Relaxed structures from a DFT study of interstitial Zn at the Lomer edge dislocation in Si (Fd-3m)

They can include metastable forms and reference structures, such as a clean host or a free molecule. Learned potentials proposed many of the starting structures, and made any amorphous part.

The defect in the dipole's cell (Si560Zn), relaxed in r2SCAN:
561
Lattice="19.118 -19.3038 -1.9265 19.1181 19.3038 1.9234 0 0 15.3992" pbc="T T T"
Si 19.203 -17.248 0
Si 21.219 -15.865 -0.001
Si 17.401 -15.833 0.001
Si 15.894 -11.68 -0.001
Si 19.631 -11.737 -0.001
Si 23.47 -11.733 -0.002
Si 12.126 -11.556 -0.001
Si 25.449 -10.369 -0.002
Si 10.193 -10.292 -0.001
Si 14.05 -10.293 -0.001
Si 17.784 -10.319 -0.001
Si 21.553 -10.344 -0.002
Si 8.272 -6.472 0
Si 12.114 -6.471 -0.001
Si 15.825 -6.308 -0.001
Si 19.53 -6.193 -0.002
Si 23.397 -6.166 -0.002
Si 27.352 -6.045 -0.003
Si 31.273 -6.046 -0.003
Si 10.192 -5.237 -0.001
Si 6.489 -5.023 0
Si 13.897 -5.022 -0.001
Si 17.577 -4.814 -0.002
Si 21.394 -4.806 -0.002
Si 25.289 -4.741 -0.003
Si 33.336 -4.742 -0.003
Si 29.313 -4.591 -0.003
Si 9.002 -1.244 -0.001
Si 11.383 -1.244 0
Zn 29.305 -1.202 -0.005
Si 5.412 -0.765 0
Si 14.973 -0.764 -0.001
Si 1.545 -0.709 0
Si 18.843 -0.708 -0.001
Si 22.708 -0.667 -0.002
Si 35.916 -0.667 -0.003
Si 26.635 -0.539 -0.001
Si 31.987 -0.541 -0.002
Si 18.853 -18.592 1.924
Si 17.586 -14.48 1.926
Si 21.398 -14.495 1.924
Si 19.536 -13.103 1.924
Si 23.397 -13.135 1.923
Si 15.83 -12.991 1.925
Si 10.193 -9.011 1.924
Si 14.05 -9.008 1.924
Si 17.783 -8.983 1.924
Si 21.553 -8.953 1.923
Si 25.449 -8.935 1.924
Si 29.313 -8.927 1.923
Si 8.261 -7.747 1.925
Si 12.125 -7.746 1.924
Si 15.893 -7.621 1.924
Si 19.628 -7.561 1.923
Si 23.471 -7.568 1.923
Si 27.375 -7.485 1.925
Si 10.192 -3.992 1.924
Si 6.582 -3.722 1.925
Si 13.803 -3.72 1.924
Si 17.386 -3.458 1.923
Si 21.209 -3.435 1.923
Si 25.145 -3.344 1.923
Si 33.481 -3.345 1.923
Si 29.313 -3.097 1.905
Si 8.504 -2.477 1.924
Si 11.881 -2.477 1.925
Si 4.987 -2.098 1.925
Si 15.399 -2.097 1.923
Si 19.194 -2.051 1.924
Si 23.048 -2.019 1.921
Si 35.578 -2.018 1.921
Si 27.041 -1.899 1.94
Si 31.584 -1.901 1.939
Si 7.94 1.896 1.924
Si 12.446 1.895 1.925
Si 3.941 2.022 1.925
Si 16.446 2.022 1.924
Si 20.303 2.055 1.925
Si 24.086 2.111 1.931
Si 34.538 2.111 1.928
Si 27.619 2.484 1.948
Si 31.006 2.484 1.948
Si 10.193 3.112 1.924
Si 6.045 3.344 1.924
Si 14.34 3.343 1.925
Si 18.286 3.438 1.925
Si 22.105 3.47 1.927
Si 25.693 3.724 1.927
Si 32.932 3.724 1.925
Si 29.313 3.995 1.924
Si 8.258 7.484 1.924
Si 12.13 7.484 1.924
Si 16.035 7.57 1.924
Si 19.875 7.565 1.924
Si 23.611 7.623 1.923
Si 27.38 7.747 1.924
Si 10.194 8.928 1.924
Si 14.056 8.934 1.924
Si 17.952 8.958 1.925
Si 21.721 8.985 1.923
Si 25.455 9.01 1.923
Si 23.679 12.994 1.923
Si 16.11 13.137 1.924
Si 19.975 13.109 1.924
Si 18.112 14.498 1.924
Si 21.927 14.488 1.924
Si 19.202 -17.249 3.849
Si 21.218 -15.866 3.848
Si 17.396 -15.838 3.85
Si 15.895 -11.679 3.85
Si 19.631 -11.736 3.849
Si 23.47 -11.733 3.848
Si 12.126 -11.556 3.85
Si 25.449 -10.369 3.849
Si 10.193 -10.292 3.85
Si 14.05 -10.293 3.849
Si 17.784 -10.318 3.849
Si 21.554 -10.343 3.848
Si 8.272 -6.472 3.85
Si 12.114 -6.471 3.849
Si 15.825 -6.308 3.849
Si 19.53 -6.193 3.848
Si 23.397 -6.166 3.848
Si 10.192 -5.237 3.849
Si 6.489 -5.023 3.85
Si 13.897 -5.022 3.849
Si 17.577 -4.814 3.848
Si 21.394 -4.805 3.848
Si 25.289 -4.741 3.848
Si 33.336 -4.742 3.849
Si 29.313 -4.585 3.847
Si 9.002 -1.244 3.849
Si 11.383 -1.244 3.849
Si 14.974 -0.764 3.849
Si 18.845 -0.709 3.849
Si 22.718 -0.666 3.848
Si 35.908 -0.665 3.848
Si 7.546 0.546 3.849
Si 12.839 0.545 3.849
Si 16.781 0.669 3.849
Si 20.654 0.711 3.849
Si 34.108 0.776 3.85
Si 10.193 4.573 3.849
Si 6.171 4.742 3.849
Si 14.215 4.741 3.849
Si 18.108 4.808 3.849
Si 29.313 5.241 3.85
Si 8.232 6.037 3.849
Si 12.154 6.036 3.849
Si 16.107 6.168 3.85
Si 23.676 6.312 3.85
Si 27.39 6.473 3.849
Si 31.235 6.474 3.847
Si 17.953 10.349 3.849
Si 21.722 10.32 3.848
Si 25.455 10.294 3.848
Si 16.035 11.735 3.849
Si 19.877 11.742 3.849
Si 23.611 11.681 3.848
Si 22.119 15.844 3.848
Si 18.297 15.868 3.848
Si 20.312 17.252 3.849
Si 27.349 -6.04 3.851
Si 31.277 -6.041 3.851
Si 5.411 -0.765 3.85
Si 1.543 -0.709 3.851
Si 26.647 -0.541 3.854
Si 31.979 -0.542 3.852
Si 3.605 0.669 3.85
Si 24.518 0.776 3.852
Si 28.121 1.233 3.856
Si 30.503 1.233 3.856
Si 21.92 4.822 3.853
Si 25.605 5.026 3.851
Si 33.019 5.026 3.85
Si 19.969 6.2 3.85
Si 14.057 10.368 3.85
Si 12.133 11.818 3.851
Si 18.85 -18.593 5.773
Si 17.584 -14.481 5.773
Si 21.397 -14.496 5.773
Si 19.535 -13.104 5.773
Si 23.397 -13.136 5.772
Si 15.827 -12.993 5.774
Si 10.193 -9.011 5.774
Si 14.049 -9.008 5.773
Si 17.784 -8.981 5.773
Si 21.553 -8.953 5.773
Si 25.449 -8.936 5.775
Si 29.313 -8.925 5.772
Si 8.261 -7.747 5.775
Si 12.125 -7.746 5.774
Si 15.894 -7.621 5.773
Si 19.628 -7.56 5.773
Si 23.471 -7.568 5.773
Si 27.372 -7.485 5.773
Si 10.192 -3.992 5.774
Si 6.581 -3.721 5.775
Si 13.804 -3.72 5.774
Si 17.388 -3.458 5.773
Si 21.215 -3.435 5.773
Si 25.162 -3.342 5.772
Si 33.464 -3.343 5.772
Si 29.313 -3.116 5.767
Si 8.503 -2.477 5.774
Si 11.881 -2.477 5.774
Si 4.985 -2.098 5.775
Si 15.4 -2.097 5.773
Si 19.197 -2.052 5.774
Si 23.056 -2.02 5.773
Si 35.569 -2.02 5.772
Si 27.057 -1.897 5.772
Si 31.568 -1.898 5.771
Si 7.939 1.896 5.774
Si 12.446 1.895 5.774
Si 3.94 2.022 5.775
Si 16.447 2.022 5.774
Si 20.305 2.054 5.773
Si 24.095 2.104 5.777
Si 34.529 2.104 5.775
Si 27.623 2.477 5.774
Si 31.003 2.476 5.775
Si 10.193 3.111 5.774
Si 6.045 3.344 5.774
Si 14.341 3.343 5.774
Si 18.288 3.437 5.774
Si 22.11 3.465 5.776
Si 25.699 3.72 5.773
Si 32.926 3.721 5.772
Si 29.313 3.991 5.772
Si 8.258 7.484 5.775
Si 12.13 7.484 5.774
Si 16.035 7.569 5.775
Si 19.873 7.567 5.774
Si 23.61 7.624 5.775
Si 27.38 7.747 5.774
Si 10.194 8.928 5.774
Si 14.057 8.934 5.775
Si 17.951 8.959 5.774
Si 21.72 8.985 5.774
Si 25.455 9.009 5.773
Si 23.679 12.994 5.773
Si 16.11 13.137 5.774
Si 19.975 13.11 5.774
Si 18.111 14.498 5.773
Si 21.927 14.488 5.773
Si 19.201 -17.249 7.698
Si 21.217 -15.866 7.697
Si 17.395 -15.838 7.695
Si 15.894 -11.679 7.697
Si 19.631 -11.737 7.697
Si 23.469 -11.735 7.697
Si 12.126 -11.556 7.698
Si 25.447 -10.372 7.698
Si 10.193 -10.292 7.699
Si 14.05 -10.292 7.698
Si 17.784 -10.318 7.698
Si 21.553 -10.344 7.697
Si 8.272 -6.472 7.7
Si 12.114 -6.471 7.699
Si 15.825 -6.308 7.699
Si 19.531 -6.193 7.698
Si 23.397 -6.166 7.698
Si 27.351 -6.035 7.697
Si 31.274 -6.036 7.697
Si 10.192 -5.237 7.699
Si 6.489 -5.023 7.699
Si 13.897 -5.022 7.699
Si 17.578 -4.814 7.698
Si 21.395 -4.805 7.698
Si 25.289 -4.74 7.697
Si 33.336 -4.741 7.697
Si 29.313 -4.57 7.697
Si 9.002 -1.244 7.699
Si 11.383 -1.244 7.699
Si 5.41 -0.765 7.7
Si 14.975 -0.764 7.698
Si 1.541 -0.709 7.7
Si 18.847 -0.709 7.698
Si 22.72 -0.668 7.698
Si 35.905 -0.667 7.697
Si 26.663 -0.546 7.698
Si 31.963 -0.547 7.697
Si 7.545 0.545 7.699
Si 12.84 0.545 7.699
Si 3.604 0.669 7.7
Si 16.782 0.669 7.698
Si 20.656 0.711 7.698
Si 24.526 0.767 7.698
Si 34.099 0.768 7.697
Si 28.121 1.241 7.697
Si 30.504 1.241 7.697
Si 10.193 4.572 7.699
Si 6.171 4.741 7.699
Si 14.216 4.741 7.699
Si 18.109 4.807 7.698
Si 21.921 4.822 7.699
Si 25.608 5.022 7.698
Si 33.017 5.023 7.697
Si 29.313 5.237 7.697
Si 8.232 6.036 7.699
Si 12.154 6.036 7.699
Si 16.108 6.166 7.699
Si 19.97 6.199 7.699
Si 23.679 6.309 7.698
Si 27.391 6.471 7.698
Si 31.233 6.472 7.697
Si 17.952 10.349 7.699
Si 21.721 10.322 7.698
Si 25.455 10.294 7.698
Si 14.058 10.367 7.701
Si 16.035 11.734 7.699
Si 19.876 11.743 7.699
Si 23.611 11.681 7.698
Si 12.134 11.819 7.7
Si 22.117 15.844 7.699
Si 18.291 15.868 7.699
Si 20.308 17.251 7.698
Si 18.852 -18.592 9.623
Si 17.585 -14.481 9.619
Si 21.397 -14.496 9.622
Si 19.536 -13.103 9.621
Si 23.396 -13.136 9.622
Si 15.829 -12.991 9.622
Si 10.194 -9.011 9.624
Si 14.05 -9.008 9.623
Si 17.783 -8.983 9.623
Si 21.552 -8.954 9.622
Si 25.448 -8.936 9.62
Si 29.312 -8.925 9.622
Si 8.261 -7.747 9.624
Si 12.125 -7.746 9.624
Si 15.893 -7.621 9.623
Si 19.628 -7.561 9.623
Si 23.47 -7.569 9.622
Si 27.372 -7.484 9.621
Si 10.192 -3.992 9.624
Si 6.581 -3.721 9.624
Si 13.804 -3.72 9.623
Si 17.388 -3.458 9.623
Si 21.215 -3.435 9.623
Si 25.162 -3.343 9.623
Si 33.464 -3.344 9.623
Si 29.312 -3.117 9.627
Si 8.503 -2.477 9.624
Si 11.881 -2.477 9.624
Si 4.985 -2.098 9.625
Si 15.401 -2.097 9.623
Si 19.197 -2.052 9.623
Si 23.056 -2.02 9.623
Si 35.569 -2.02 9.622
Si 27.057 -1.897 9.623
Si 31.568 -1.899 9.623
Si 7.939 1.896 9.624
Si 12.447 1.895 9.624
Si 3.94 2.022 9.624
Si 16.447 2.022 9.623
Si 20.305 2.054 9.623
Si 24.095 2.104 9.62
Si 34.529 2.104 9.618
Si 27.623 2.476 9.62
Si 31.003 2.475 9.62
Si 10.193 3.111 9.624
Si 6.045 3.344 9.624
Si 14.341 3.343 9.624
Si 18.288 3.437 9.624
Si 22.11 3.465 9.621
Si 25.699 3.72 9.622
Si 32.925 3.72 9.622
Si 29.313 3.99 9.622
Si 8.258 7.484 9.624
Si 12.13 7.484 9.624
Si 16.037 7.567 9.624
Si 19.874 7.566 9.623
Si 23.61 7.624 9.622
Si 27.38 7.747 9.622
Si 10.194 8.928 9.624
Si 14.059 8.93 9.623
Si 17.951 8.958 9.624
Si 21.721 8.985 9.622
Si 25.455 9.01 9.623
Si 23.679 12.994 9.623
Si 16.11 13.136 9.624
Si 19.974 13.109 9.624
Si 18.11 14.498 9.624
Si 21.926 14.488 9.623
Si 19.203 -17.249 11.547
Si 21.218 -15.866 11.547
Si 17.4 -15.833 11.545
Si 15.894 -11.68 11.548
Si 19.63 -11.738 11.547
Si 23.469 -11.733 11.547
Si 12.126 -11.556 11.548
Si 25.448 -10.37 11.546
Si 10.193 -10.292 11.549
Si 14.05 -10.293 11.548
Si 17.784 -10.319 11.548
Si 21.553 -10.344 11.547
Si 8.272 -6.472 11.549
Si 12.114 -6.471 11.548
Si 15.825 -6.308 11.548
Si 19.53 -6.193 11.547
Si 23.397 -6.166 11.547
Si 27.349 -6.04 11.544
Si 31.276 -6.042 11.543
Si 10.192 -5.237 11.549
Si 6.489 -5.023 11.549
Si 13.897 -5.022 11.548
Si 17.578 -4.814 11.548
Si 21.394 -4.805 11.548
Si 25.289 -4.742 11.546
Si 33.336 -4.743 11.546
Si 29.313 -4.585 11.549
Si 9.002 -1.244 11.549
Si 11.383 -1.244 11.549
Si 5.411 -0.765 11.549
Si 14.974 -0.764 11.548
Si 1.542 -0.709 11.549
Si 18.845 -0.709 11.548
Si 22.718 -0.666 11.548
Si 35.908 -0.666 11.546
Si 26.646 -0.542 11.542
Si 31.979 -0.543 11.541
Si 7.545 0.546 11.549
Si 12.839 0.545 11.549
Si 3.605 0.669 11.549
Si 16.781 0.67 11.548
Si 20.654 0.711 11.548
Si 24.518 0.776 11.544
Si 34.107 0.776 11.543
Si 28.122 1.232 11.538
Si 30.504 1.232 11.539
Si 10.193 4.572 11.549
Si 6.171 4.741 11.549
Si 14.216 4.74 11.549
Si 18.109 4.807 11.548
Si 21.92 4.822 11.545
Si 25.605 5.025 11.544
Si 33.019 5.026 11.544
Si 29.313 5.24 11.545
Si 8.232 6.036 11.549
Si 12.154 6.036 11.549
Si 16.108 6.166 11.549
Si 19.97 6.199 11.547
Si 23.676 6.312 11.546
Si 27.39 6.472 11.548
Si 31.235 6.473 11.547
Si 17.953 10.348 11.549
Si 21.722 10.32 11.548
Si 25.455 10.294 11.548
Si 14.058 10.366 11.546
Si 16.036 11.734 11.548
Si 19.877 11.741 11.548
Si 23.612 11.681 11.548
Si 12.135 11.818 11.547
Si 22.116 15.844 11.548
Si 18.291 15.868 11.548
Si 20.308 17.251 11.548
Si 27.619 2.484 13.446
Si 31.006 2.484 13.447
Si 18.855 -18.591 13.473
Si 17.584 -14.482 13.473
Si 21.397 -14.495 13.473
Si 19.535 -13.104 13.473
Si 23.397 -13.135 13.472
Si 15.827 -12.993 13.473
Si 10.194 -9.011 13.474
Si 14.05 -9.008 13.473
Si 17.783 -8.982 13.473
Si 21.552 -8.954 13.472
Si 25.449 -8.935 13.471
Si 29.312 -8.927 13.471
Si 8.261 -7.747 13.474
Si 12.125 -7.746 13.473
Si 15.894 -7.621 13.473
Si 19.628 -7.561 13.472
Si 23.471 -7.568 13.472
Si 27.374 -7.486 13.469
Si 10.192 -3.992 13.474
Si 6.582 -3.721 13.474
Si 13.803 -3.721 13.473
Si 17.386 -3.458 13.473
Si 21.209 -3.435 13.473
Si 25.145 -3.344 13.471
Si 33.48 -3.345 13.471
Si 29.314 -3.095 13.489
Si 8.504 -2.477 13.473
Si 11.881 -2.477 13.474
Si 4.987 -2.098 13.475
Si 15.399 -2.097 13.473
Si 19.194 -2.051 13.472
Si 23.047 -2.019 13.475
Si 35.578 -2.019 13.473
Si 27.04 -1.899 13.455
Si 31.586 -1.9 13.456
Si 7.94 1.896 13.474
Si 12.446 1.895 13.474
Si 3.941 2.022 13.474
Si 16.446 2.022 13.473
Si 20.303 2.055 13.472
Si 24.086 2.111 13.466
Si 34.537 2.11 13.464
Si 10.193 3.111 13.474
Si 6.045 3.344 13.474
Si 14.34 3.343 13.474
Si 18.287 3.437 13.473
Si 22.105 3.469 13.47
Si 25.693 3.724 13.469
Si 32.932 3.724 13.468
Si 29.313 3.994 13.472
Si 8.258 7.484 13.473
Si 12.13 7.483 13.473
Si 16.035 7.569 13.473
Si 19.875 7.565 13.473
Si 23.611 7.622 13.473
Si 27.38 7.747 13.473
Si 10.194 8.928 13.473
Si 14.057 8.933 13.472
Si 17.952 8.958 13.474
Si 21.721 8.984 13.473
Si 25.455 9.009 13.473
Si 23.679 12.994 13.473
Si 16.11 13.136 13.473
Si 19.975 13.109 13.473
Si 18.111 14.498 13.473
Si 21.927 14.488 13.473
Si 7.546 0.546 15.399
Si 12.839 0.546 15.399
Si 3.607 0.669 15.399
Si 16.78 0.67 15.398
Si 20.651 0.713 15.398
Si 24.49 0.795 15.398
Si 34.133 0.794 15.396
Si 28.097 1.281 15.396
Si 30.526 1.28 15.397
Si 10.193 4.573 15.399
Si 6.171 4.742 15.399
Si 14.216 4.74 15.399
Si 18.109 4.807 15.398
Si 21.922 4.821 15.398
Si 25.608 5.022 15.398
Si 33.016 5.022 15.397
Si 29.313 5.239 15.397
Si 8.232 6.037 15.399
Si 12.154 6.036 15.399
Si 16.107 6.167 15.399
Si 19.971 6.199 15.398
Si 23.679 6.309 15.398
Si 27.39 6.472 15.398
Si 31.234 6.473 15.397
Si 17.953 10.348 15.399
Si 21.722 10.321 15.398
Si 25.455 10.294 15.398
Si 14.057 10.367 15.397
Si 16.035 11.734 15.398
Si 19.877 11.742 15.398
Si 23.611 11.681 15.398
Si 12.133 11.817 15.396
Si 22.119 15.844 15.398
Si 18.297 15.868 15.399
Si 20.312 17.252 15.398
